Relaxed structures: Ca3Sn

Films of Ca3Sn were cut with (0001), (10-10) or (10-11) faces. Each has the bulk's composition, and bare surfaces. The in-plane lattice was held at the bulk's, and all atoms relaxed.

Ca3Sn (P63/m), relaxed in PBEsol:
{"group": "P6_3/m", "cell": {"a": 7.14, "c": 5.521}, "sites": [["Ca", "6h", 0.1376, 0.7909, 0.75], ["Sn", "2c", "1/3", "2/3", 0.25]]}

Ca3Sn (P63/m), relaxed in r2SCAN+D3(BJ):
{"group": "P6_3/m", "cell": {"a": 7.151, "c": 5.543}, "sites": [["Ca", "6h", 0.1415, 0.7958, 0.75], ["Sn", "2c", "1/3", "2/3", 0.25]]}

The (0001) surface of Ca3Sn (P63/m), 11.0 Å film, relaxed in r2SCAN:
16
Lattice="7.2504 0 0 -3.6252 6.279 0 0 0 21.2808" pbc="T T F"
Ca 0.441 2.181 6.373
Ca -1.957 4.806 6.373
Ca 1.515 5.57 6.373
Sn 3.625 2.093 6.696
Ca 2.073 0.769 9.239
Ca 5.547 1.411 9.239
Ca 3.255 4.099 9.239
Sn 0 4.186 9.246
Sn 3.625 2.093 12.034
Ca 0.37 2.18 12.042
Ca -1.922 4.868 12.042
Ca 1.552 5.51 12.042
Sn 0 4.186 14.584
Ca 2.11 0.709 14.907
Ca 5.582 1.473 14.907
Ca 3.184 4.098 14.907

The (0001) surface of Ca3Sn (P63/m), 11.0 Å film, relaxed in PBEsol:
16
Lattice="7.1395 0 0 -3.5698 6.183 0 0 0 21.2808" pbc="T T F"
Ca 0.381 2.136 6.424
Ca -1.911 4.786 6.424
Ca 1.53 5.445 6.424
Sn 3.57 2.061 6.694
Ca 2.02 0.792 9.254
Ca 5.444 1.354 9.254
Ca 3.245 4.038 9.254
Sn 0 4.122 9.253
Ca 0.324 2.145 12.027
Sn 3.57 2.061 12.027
Ca -1.874 4.829 12.027
Ca 1.55 5.391 12.027
Sn 0 4.122 14.587
Ca 2.04 0.738 14.857
Ca 5.48 1.397 14.857
Ca 3.189 4.047 14.857

The (0001) surface of Ca3Sn (P63/m), 11.0 Å film, relaxed in r2SCAN+D3(BJ):
16
Lattice="7.151 0 0 -3.5755 6.1929 0 0 0 21.2808" pbc="T T F"
Ca 0.378 2.144 6.379
Ca -1.908 4.793 6.379
Ca 1.529 5.449 6.379
Sn 3.575 2.064 6.676
Ca 2.013 0.799 9.243
Ca 5.453 1.344 9.243
Ca 3.261 4.051 9.243
Sn 0 4.129 9.251
Ca 0.315 2.142 12.038
Sn 3.575 2.064 12.029
Ca -1.877 4.849 12.038
Ca 1.563 5.394 12.038
Sn 0 4.129 14.605
Ca 2.046 0.744 14.902
Ca 5.483 1.4 14.902
Ca 3.197 4.049 14.902

The (10-10) surface of Ca3Sn (P63/m), 12.4 Å film, relaxed in r2SCAN:
16
Lattice="7.2504 0 0 0 5.5613 0 0 0 23.6661" pbc="T T F"
Ca 2.351 1.39 5.798
Ca 5.874 1.39 6.925
Sn 3.976 4.171 7.45
Ca 0.753 4.171 7.705
Ca 3.321 1.39 9.379
Sn 0.121 1.39 9.843
Ca 5.545 4.171 10.388
Ca 1.767 4.171 11.109
Ca 5.483 1.39 12.557
Ca 1.705 1.39 13.278
Sn 7.129 4.171 13.823
Ca 3.929 4.171 14.287
Ca 6.497 1.39 15.961
Sn 3.274 1.39 16.217
Ca 1.376 4.171 16.742
Ca 4.9 4.171 17.868

The (10-10) surface of Ca3Sn (P63/m), 12.4 Å film, relaxed in PBEsol:
16
Lattice="7.1395 0 0 0 5.5207 0 0 0 23.6661" pbc="T T F"
Ca 2.321 1.38 5.927
Ca 5.778 1.38 6.976
Sn 3.929 4.14 7.521
Ca 0.729 4.14 7.78
Ca 3.304 1.38 9.425
Sn 0.119 1.38 9.865
Ca 5.478 4.14 10.435
Ca 1.767 4.14 11.104
Ca 5.373 1.38 12.562
Ca 1.661 1.38 13.231
Sn 7.021 4.14 13.801
Ca 3.836 4.14 14.241
Ca 6.411 1.38 15.886
Sn 3.211 1.38 16.145
Ca 1.361 4.14 16.69
Ca 4.819 4.14 17.74

The (10-10) surface of Ca3Sn (P63/m), 12.4 Å film, relaxed in r2SCAN+D3(BJ):
16
Lattice="7.151 0 0 0 5.5427 0 0 0 23.6661" pbc="T T F"
Ca 2.321 1.386 5.829
Ca 5.795 1.386 6.934
Sn 3.937 4.157 7.489
Ca 0.72 4.157 7.733
Ca 3.305 1.386 9.399
Sn 0.114 1.386 9.858
Ca 5.48 4.157 10.439
Ca 1.768 4.157 11.097
Ca 5.383 1.386 12.569
Ca 1.671 1.386 13.227
Sn 7.037 4.157 13.808
Ca 3.845 4.157 14.267
Ca 6.431 1.386 15.933
Sn 3.214 1.386 16.178
Ca 1.356 4.157 16.732
Ca 4.83 4.157 17.837

The (10-11) surface of Ca3Sn (P63/m), 12.4 Å film, relaxed in r2SCAN:
24
Lattice="9.1375 -0.0118 0 -2.8679 6.659 0 0 0 24.668" pbc="T T F"
Ca 8.394 0.199 6.172
Sn 7.488 3.189 6.681
Ca 1.524 3.119 7.214
Ca -0.624 5.872 8.037
Ca 4.883 3.949 8.251
Ca 5.75 0.361 8.523
Ca -1.195 2.921 9.822
Sn 6.033 6.526 10.021
Ca 2.593 1.601 10.579
Sn 1.499 4.683 10.57
Ca 4.63 4.265 11.759
Ca 5.696 0.583 12.171
Ca -1.166 5.315 12.496
Ca -0.1 1.633 12.909
Sn 3.03 1.215 14.098
Ca 1.937 4.297 14.089
Sn 4.766 6.02 14.647
Ca 5.725 2.977 14.846
Ca -1.221 5.537 16.145
Ca -0.353 1.949 16.417
Ca 5.154 0.027 16.631
Ca 3.006 2.779 17.454
Sn 6.179 2.698 17.987
Ca 5.273 5.687 18.496

The (10-11) surface of Ca3Sn (P63/m), 12.4 Å film, relaxed in PBEsol:
24
Lattice="9.025 0.0001 0 -2.8241 6.5573 0 0 0 24.668" pbc="T T F"
Ca 8.268 0.105 6.272
Sn 7.24 3.067 6.782
Ca 1.345 2.881 7.416
Ca -0.636 5.721 8.056
Ca 4.662 3.883 8.354
Ca 5.61 0.405 8.523
Ca 7.705 2.914 9.913
Sn 5.917 6.441 10.004
Ca 2.571 1.52 10.618
Sn 1.455 4.587 10.561
Ca 4.56 4.176 11.801
Ca 5.652 0.567 12.136
Ca -1.171 5.25 12.532
Ca -0.078 1.641 12.867
Ca 1.911 4.297 14.05
Sn 3.027 1.23 14.107
Sn 4.765 5.933 14.664
Ca 5.801 2.903 14.755
Ca -1.128 5.412 16.144
Ca -0.181 1.934 16.314
Ca 5.117 0.096 16.612
Ca 3.137 2.936 17.252
Sn 6.267 2.75 17.886
Ca 5.238 5.712 18.396

The (10-11) surface of Ca3Sn (P63/m), 12.4 Å film, relaxed in r2SCAN+D3(BJ):
24
Lattice="9.0477 0.0037 0 -2.8286 6.5677 0 0 0 24.668" pbc="T T F"
Ca 8.27 0.126 6.15
Sn 7.341 3.129 6.698
Ca 1.469 3.026 7.221
Ca -0.628 5.784 8.03
Ca 4.759 3.896 8.316
Ca 5.665 0.385 8.511
Ca -1.227 2.903 9.84
Sn 5.956 6.439 10.037
Ca 2.572 1.538 10.584
Sn 1.474 4.614 10.577
Ca 4.576 4.172 11.788
Ca 5.679 0.583 12.139
Ca -1.183 5.246 12.529
Ca -0.081 1.657 12.88
Sn 3.021 1.215 14.091
Ca 1.923 4.291 14.084
Sn 4.758 5.962 14.631
Ca 5.722 2.926 14.828
Ca -1.17 5.444 16.157
Ca -0.264 1.933 16.352
Ca 5.123 0.045 16.638
Ca 3.026 2.803 17.447
Sn 6.202 2.703 17.97
Ca 5.273 5.706 18.518
